Relaxed point defects in Ge4SeS3 (P-1)

Each is one defect in a periodic cell, named by the atoms that it adds and removes. Nearby atoms may have rearranged, and its site needn't be the most stable one. Unless it was free, the lattice is the bulk crystal's, which may come from another functional.

Ga in place of one Ge atom (GaGe31S24Se8, charge +1), relaxed in r2SCAN+rVV10:
64
Lattice="-11.5448 -0.063 -0.0002 -3.5137 2.8246 -10.6598 -3.4232 -11.3331 -0.0014" pbc="T T T"
Ge -6.856 -7.493 -9.581
Ge -12.653 -7.414 -9.414
S -6.804 -5.032 -9.414
Ge -15.918 -4.606 -9.436
Ge -10.317 -4.644 -9.381
Ge -13.804 -1.645 -9.431
Ge -7.944 -1.88 -9.335
Ge -5.658 0.952 -9.336
Ge -11.508 1.112 -9.339
S -9.226 -7.953 -9.122
S -4.599 -2.139 -9.076
S -15.023 -7.815 -9.038
S -12.666 -5.007 -9
S -10.322 -2.256 -9.014
S -8.024 0.502 -8.977
S -13.901 0.769 -8.953
Ga -7.492 -4.872 -7.273
Se -6.479 -7.418 -6.971
S -9.713 -5.212 -6.984
S -15.568 -4.972 -7.011
S -10.949 0.613 -6.993
Se -12.138 -7.915 -6.941
Se -13.294 -2.117 -6.94
S -5.188 0.579 -6.936
Se -7.395 -2.495 -6.795
Ge -9.638 -7.61 -6.74
Ge -15.481 -7.343 -6.663
Ge -4.917 -1.866 -6.666
Ge -10.799 -1.768 -6.659
Ge -13.197 -4.626 -6.627
Ge -8.594 0.914 -6.636
Ge -2.918 1.165 -6.581
Ge -15.678 -9.558 -3.979
Ge -9.926 -9.536 -3.954
Ge -13.44 -6.803 -3.979
Ge -3.057 -1.083 -3.968
Ge -7.71 -6.758 -3.911
Ge -11.055 -3.881 -3.948
Ge -5.32 -3.834 -3.93
Ge -8.841 -1.155 -3.941
S -13.31 -9.206 -3.669
S -7.559 -9.159 -3.654
Se -10.943 -6.4 -3.732
Se -5.192 -6.369 -3.735
S -2.939 -3.479 -3.67
Se -12.105 -0.751 -3.744
Se -6.354 -0.724 -3.704
S -8.695 -3.545 -3.622
S -10.427 -9.209 -1.581
S -4.647 -9.21 -1.61
S -13.859 -6.388 -1.62
S -11.577 -3.573 -1.578
S -5.8 -3.551 -1.566
S -9.27 -0.72 -1.576
S -3.489 -0.704 -1.605
S -8.098 -6.376 -1.545
Ge -12.804 -9.642 -1.321
Ge -7.026 -9.629 -1.297
Ge -4.689 -6.784 -1.255
Ge -8.19 -3.95 -1.266
Ge -2.428 -3.917 -1.306
Ge -11.646 -1.163 -1.261
Ge -10.483 -6.802 -1.249
Ge -5.859 -1.146 -1.225

Ga in place of one Ge atom (GaGe31S24Se8, atomic moments summing to 0.7 μB), loosely relaxed in r2SCAN+rVV10:
64
Lattice="-11.5448 -0.063 -0.0002 -3.5137 2.8246 -10.6598 -3.4232 -11.3331 -0.0014" pbc="T T T"
Ge -12.577 -7.388 -9.531
Ge -10.307 -4.652 -9.455
Ge -6.794 -7.425 -9.428
Ge -16.03 -4.652 -9.361
Ge -13.786 -1.78 -9.431
Ge -7.994 -1.779 -9.436
Ge -11.445 1.039 -9.397
Ge -5.651 1.028 -9.363
S -14.953 -7.874 -9.115
S -9.157 -7.896 -9.069
S -12.672 -5.013 -9.088
S -6.861 -5.015 -9.056
S -10.374 -2.235 -9.117
S -4.609 -2.177 -9.053
S -13.829 0.625 -9.059
S -8.042 0.626 -9.067
S -9.748 -5.075 -7.089
Se -12.095 -7.858 -7.033
S -15.508 -5.095 -6.999
S -10.926 0.585 -7.036
S -5.15 0.627 -6.99
Se -6.32 -7.83 -6.933
Se -13.292 -2.207 -6.943
Se -7.53 -2.182 -6.937
Ge -15.356 -7.495 -6.726
Ge -9.615 -7.458 -6.717
Ge -13.143 -4.727 -6.694
Ge -7.398 -4.704 -6.7
Ge -10.791 -1.814 -6.738
Ge -5.035 -1.769 -6.677
Ge -8.566 0.961 -6.711
Ge -2.777 0.982 -6.683
Ge -9.924 -9.52 -3.981
Ge -13.475 -6.791 -3.959
Ge -7.682 -6.784 -3.985
Ge -11.114 -3.859 -3.968
Ge -5.326 -3.847 -3.969
Ge -8.877 -1.108 -3.966
Ge -15.731 -9.531 -3.91
Ge -3.116 -1.06 -3.912
S -13.352 -9.185 -3.65
Se -10.974 -6.381 -3.737
Se -5.186 -6.369 -3.713
S -8.749 -3.502 -3.656
Se -12.161 -0.723 -3.71
Se -6.377 -0.709 -3.713
S -7.597 -9.142 -3.553
S -2.966 -3.47 -3.645
S -10.447 -9.202 -1.617
S -13.882 -6.393 -1.587
S -8.123 -6.346 -1.616
S -11.611 -3.559 -1.598
S -5.841 -3.531 -1.599
S -9.294 -0.702 -1.594
S -4.632 -9.17 -1.529
S -3.53 -0.713 -1.532
Ge -12.824 -9.619 -1.29
Ge -8.226 -3.945 -1.294
Ge -2.45 -3.916 -1.286
Ga -6.989 -9.647 -1.224
Ge -10.488 -6.798 -1.249
Ge -4.702 -6.781 -1.221
Ge -11.662 -1.151 -1.23
Ge -5.882 -1.135 -1.226

Ga in place of one Ge atom (GaGe71S54Se18, charge -1), relaxed in r2SCAN+rVV10:
144
Lattice="6.8565 8.5384 -10.6589 6.9369 8.5084 10.6612 10.3803 -8.414 -10.661" pbc="T T T"
Ge 14.564 1.167 -17.374
Ge 14.291 -0.903 -14.63
Ge 16.482 1.826 -14.613
Ge 13.092 4.727 -14.631
Ge 18.855 4.752 -14.629
Se 13.235 2.203 -14.39
S 16.605 -0.528 -14.288
S 15.451 5.109 -14.321
S 21.226 5.138 -14.329
S 12.592 5.049 -12.266
S 18.364 5.088 -12.267
S 11.473 -3.415 -12.239
S 13.748 -0.598 -12.249
S 10.31 2.235 -12.242
S 16.078 2.277 -12.234
Ge 11.369 -0.989 -11.961
Ge 10.206 4.653 -11.965
Ge 15.97 4.685 -11.96
Ge 13.711 1.82 -11.895
Ge 12.533 7.468 -11.911
Ge 18.302 7.502 -11.912
Ge 15.095 -1.618 -9.532
Ge 17.4 1.158 -9.454
Ge 10.486 -7.326 -9.419
Ge 12.806 -4.495 -9.372
Ge 9.313 -1.682 -9.412
Ge 11.641 1.138 -9.366
Ge 8.136 3.976 -9.407
Ge 13.907 4.003 -9.419
Ge 19.666 4.039 -9.43
Ge 10.458 6.791 -9.353
Ge 16.24 6.821 -9.357
Ge 22.005 6.852 -9.359
S 10.418 -4.912 -9.064
S 12.676 -2.091 -9.103
S 9.256 0.74 -9.06
S 15.026 0.778 -9.105
S 11.535 3.56 -9.083
S 17.302 3.623 -9.105
S 13.849 6.419 -9.06
S 19.619 6.459 -9.062
S 10.361 9.211 -9.076
S 16.134 9.244 -9.081
S 21.91 9.271 -9.083
S 8.073 6.391 -9.043
S 7.56 -4.968 -7
S 6.396 0.682 -7.001
S 12.174 0.712 -7.016
S 5.2 6.34 -7.004
S 10.982 6.372 -7
S 16.753 6.405 -6.999
Se 9.789 -2.068 -6.928
Se 8.617 3.583 -6.924
Se 14.394 3.601 -6.938
Se 7.44 9.237 -6.932
Se 13.219 9.261 -6.931
Se 18.989 9.296 -6.929
Ge 9.929 -4.594 -6.697
Ge 6.539 -1.724 -6.713
Ge 12.311 -1.699 -6.748
Ge 8.762 1.058 -6.694
Ge 14.544 1.073 -6.732
Ge 5.346 3.934 -6.709
Ge 11.128 3.969 -6.717
Ge 16.908 3.996 -6.744
Ge 7.564 6.714 -6.667
Ge 13.349 6.739 -6.695
Ge 19.122 6.77 -6.694
Ge 9.953 9.628 -6.708
Ge 15.731 9.647 -6.714
Ge 14.224 -0.999 -3.958
Ge 5.062 1.836 -3.973
Ge 10.82 1.887 -3.958
Ge 16.605 1.918 -3.972
Ge 15.42 7.571 -3.959
Ge 14.252 13.217 -3.968
Ge 8.445 -1.026 -3.94
Ge 7.246 4.638 -3.866
Ge 13.037 4.665 -3.934
Ge 18.836 4.696 -3.94
Ge 9.633 7.559 -3.888
Ge 11.887 10.304 -3.947
Ge 17.657 10.336 -3.948
Se 5.191 -0.691 -3.74
Se 10.96 -0.636 -3.734
S 7.425 2.2 -3.676
S 13.189 2.257 -3.659
S 18.969 2.285 -3.663
Se 4.027 4.973 -3.727
Se 9.772 5.023 -3.722
Se 15.552 5.044 -3.735
S 12.039 7.903 -3.674
S 17.788 7.936 -3.662
Se 8.624 10.647 -3.73
Se 14.402 10.695 -3.739
S 16.619 13.584 -3.66
S 2.272 -0.656 -1.579
S 8.042 -0.623 -1.578
S 13.819 -0.588 -1.59
S 4.556 2.135 -1.609
S 10.317 2.206 -1.601
S 16.101 2.233 -1.61
S 12.631 5.073 -1.574
S 9.223 7.861 -1.555
S 14.929 7.885 -1.6
S 11.501 10.723 -1.582
S 13.758 13.538 -1.603
S 6.874 4.961 -1.534
Ge 2.175 1.766 -1.307
Ge 7.921 1.81 -1.32
Ge 13.713 1.833 -1.309
Ge 10.255 4.63 -1.254
Ge 16.041 4.654 -1.253
Ge 12.523 7.5 -1.32
Ge 14.874 10.3 -1.252
Ge 11.369 13.131 -1.311
Ge 4.546 4.562 -1.242
Ge 9.13 10.227 -1.245
Ge 13.696 15.953 -1.246
Ga 6.712 7.496 -1.088
Ge 5.877 1.115 1.245
Ge 11.648 1.147 1.244
Ge 10.484 6.788 1.231
Ge 8.213 3.921 1.289
Ge 13.98 3.965 1.306
Ge 12.808 9.615 1.306
S 5.82 3.529 1.602
S 11.593 3.563 1.607
S 8.123 6.335 1.586
S 13.876 6.381 1.584
S 10.424 9.212 1.602
S 12.703 12.036 1.584
S 7.55 9.146 3.615
S 2.949 3.493 3.652
S 8.729 3.507 3.659
Se 5.197 6.387 3.672
Se 10.962 6.409 3.728
Se 9.773 12.057 3.724
Ge 7.695 6.76 3.948
Ge 5.315 3.875 3.961
Ge 11.092 3.886 3.97
Ge 9.901 9.527 3.959
Ge 9.616 7.448 6.713
Se 6.356 7.805 6.928

Ga in place of one Ge atom (GaGe31S24Se8, charge +1), relaxed in HSE06:
64
Lattice="-11.5448 -0.063 -0.0002 -3.5137 2.8246 -10.6598 -3.4232 -11.3331 -0.0014" pbc="T T T"
Ge -12.616 -7.415 -9.37
Ge -6.856 -7.398 -9.381
Ge -13.797 -1.779 -9.387
Ge -8.042 -1.74 -9.393
Ge -16.069 -4.635 -9.35
Ge -10.31 -4.604 -9.321
Ge -11.46 1.055 -9.334
Ge -5.698 1.091 -9.33
S -14.978 -7.863 -9.059
S -4.624 -2.154 -9.06
S -9.224 -7.839 -9.034
S -12.698 -5.004 -9.001
S -6.908 -4.991 -9.047
S -10.406 -2.206 -9.029
S -13.843 0.633 -9.05
S -8.081 0.664 -9.037
S -15.569 -5.062 -6.993
S -9.775 -5.032 -6.995
S -10.945 0.61 -6.979
S -5.173 0.641 -6.997
Se -12.142 -7.837 -6.908
Se -6.372 -7.797 -6.921
Se -13.322 -2.181 -6.885
Se -7.539 -2.151 -6.918
Ge -15.423 -7.444 -6.69
Ge -9.644 -7.423 -6.681
Ge -13.205 -4.711 -6.651
Ge -7.412 -4.669 -6.691
Ge -10.815 -1.786 -6.652
Ge -5.047 -1.753 -6.7
Ge -8.579 0.975 -6.677
Ge -2.813 1.011 -6.704
Ge -15.536 -9.605 -4.077
Ge -3.009 -1.226 -4.12
Ge -10.058 -9.538 -3.967
Ge -13.447 -6.824 -3.959
Ge -7.712 -6.617 -3.972
Ge -11.095 -3.881 -3.953
Ge -5.317 -3.828 -3.956
Ge -8.861 -1.135 -3.96
S -7.661 -9.065 -3.774
Se -10.969 -6.404 -3.708
Se -5.214 -6.339 -3.712
Se -12.09 -0.776 -3.72
Se -6.37 -0.701 -3.725
S -13.243 -9.231 -3.614
S -8.728 -3.525 -3.634
S -2.929 -3.544 -3.63
Ga -6.628 -9.926 -2.012
S -10.39 -9.218 -1.596
S -4.591 -9.151 -1.6
S -13.898 -6.414 -1.583
S -8.114 -6.354 -1.607
S -11.582 -3.585 -1.583
S -5.845 -3.495 -1.595
S -9.251 -0.75 -1.576
S -3.535 -0.733 -1.595
Ge -8.228 -3.939 -1.274
Ge -2.412 -3.947 -1.251
Ge -12.756 -9.679 -1.233
Ge -10.472 -6.807 -1.229
Ge -4.727 -6.716 -1.224
Ge -11.619 -1.186 -1.202
Ge -5.954 -1.099 -1.236

Ga in place of one Ge atom (GaGe31S24Se8, atomic moments summing to 0.6 μB), relaxed in HSE06:
64
Lattice="-11.5448 -0.063 -0.0002 -3.5137 2.8246 -10.6598 -3.4232 -11.3331 -0.0014" pbc="T T T"
Ge -12.59 -7.398 -9.484
Ge -6.815 -7.412 -9.411
Ge -16.044 -4.639 -9.359
Ge -10.308 -4.632 -9.423
Ge -13.795 -1.779 -9.415
Ge -8.01 -1.762 -9.422
Ge -11.451 1.047 -9.386
Ge -5.667 1.053 -9.356
S -14.96 -7.873 -9.094
S -9.177 -7.876 -9.058
S -12.679 -5.013 -9.069
S -6.875 -5.004 -9.052
S -10.384 -2.222 -9.089
S -13.836 0.627 -9.057
S -8.056 0.641 -9.058
S -4.615 -2.17 -9.046
S -9.758 -5.063 -7.073
Se -12.112 -7.845 -6.997
S -15.521 -5.089 -7.012
S -10.931 0.596 -7.038
S -5.156 0.627 -7.003
Se -6.333 -7.818 -6.932
Se -13.305 -2.194 -6.935
Se -7.54 -2.167 -6.934
Ge -15.374 -7.48 -6.717
Ge -9.624 -7.445 -6.706
Ge -13.162 -4.716 -6.697
Ge -7.407 -4.691 -6.704
Ge -10.804 -1.797 -6.72
Ge -5.042 -1.762 -6.679
Ge -8.572 0.969 -6.71
Ge -2.789 0.99 -6.698
Ge -9.938 -9.524 -3.961
Ge -13.465 -6.805 -3.966
Ge -7.688 -6.768 -3.972
Ge -11.101 -3.869 -3.96
Ge -5.322 -3.85 -3.958
Ge -8.867 -1.121 -3.964
Ge -15.709 -9.54 -3.918
Ge -3.105 -1.085 -3.928
Se -10.966 -6.394 -3.733
Se -5.187 -6.372 -3.716
Se -12.153 -0.732 -3.703
Se -6.369 -0.715 -3.715
S -13.341 -9.193 -3.635
S -7.602 -9.137 -3.582
S -8.741 -3.509 -3.64
S -2.963 -3.48 -3.634
S -10.443 -9.207 -1.609
S -13.883 -6.394 -1.602
S -8.12 -6.35 -1.614
S -11.603 -3.566 -1.602
S -5.839 -3.532 -1.6
S -9.288 -0.708 -1.599
S -4.622 -9.168 -1.542
S -3.527 -0.726 -1.546
Ga -6.951 -9.684 -1.321
Ge -12.817 -9.631 -1.282
Ge -10.485 -6.803 -1.252
Ge -8.222 -3.951 -1.287
Ge -2.438 -3.926 -1.285
Ge -4.703 -6.77 -1.232
Ge -11.649 -1.163 -1.231
Ge -5.892 -1.137 -1.232

Ga in place of one Ge atom (GaGe31S24Se8, charge -1), relaxed in HSE06:
64
Lattice="-11.5448 -0.063 -0.0002 -3.5137 2.8246 -10.6598 -3.4232 -11.3331 -0.0014" pbc="T T T"
Ge -12.606 -7.413 -9.53
Ge -6.811 -7.423 -9.424
Ge -16.038 -4.647 -9.368
Ge -10.287 -4.612 -9.449
Ge -13.791 -1.777 -9.42
Ge -8.024 -1.749 -9.43
Ge -11.471 1.059 -9.373
Ge -5.681 1.061 -9.374
S -15.017 -7.878 -9.07
S -12.651 -5.028 -9.099
S -6.866 -5.014 -9.054
S -10.386 -2.164 -9.074
S -8.065 0.649 -9.053
S -9.178 -7.874 -9.04
S -4.608 -2.179 -9.046
S -13.849 0.616 -9.033
S -9.755 -5.074 -7.054
Se -12.119 -7.836 -6.989
S -15.507 -5.092 -7.022
S -10.941 0.617 -7.02
S -5.176 0.618 -7.015
Se -6.355 -7.815 -6.927
Se -13.295 -2.2 -6.945
Se -7.54 -2.171 -6.94
Ge -15.39 -7.493 -6.71
Ge -9.634 -7.45 -6.683
Ge -13.145 -4.725 -6.726
Ge -7.411 -4.695 -6.701
Ge -10.799 -1.775 -6.716
Ge -5.046 -1.767 -6.679
Ge -8.579 0.991 -6.696
Ge -2.822 0.999 -6.663
Ge -9.898 -9.517 -3.971
Ge -13.428 -6.81 -3.986
Ge -7.683 -6.807 -3.984
Ge -11.086 -3.877 -3.965
Ge -5.309 -3.888 -3.971
Ge -8.853 -1.106 -3.959
Ge -15.698 -9.542 -3.905
Ge -3.119 -1.093 -3.894
S -13.307 -9.195 -3.675
Se -10.934 -6.396 -3.73
Se -5.171 -6.404 -3.737
S -2.949 -3.513 -3.673
Se -12.153 -0.747 -3.727
Se -6.355 -0.719 -3.726
S -7.585 -9.147 -3.642
S -8.733 -3.498 -3.648
S -10.442 -9.21 -1.596
S -4.577 -9.175 -1.576
S -13.844 -6.404 -1.623
S -8.103 -6.354 -1.597
S -11.61 -3.551 -1.614
S -5.829 -3.567 -1.619
S -3.507 -0.773 -1.561
S -9.3 -0.695 -1.604
Ge -12.83 -9.613 -1.318
Ge -4.658 -6.82 -1.251
Ge -8.208 -3.96 -1.298
Ge -2.447 -3.93 -1.327
Ge -11.668 -1.142 -1.261
Ge -10.466 -6.811 -1.238
Ge -5.834 -1.165 -1.248
Ga -7.094 -9.554 -1.102
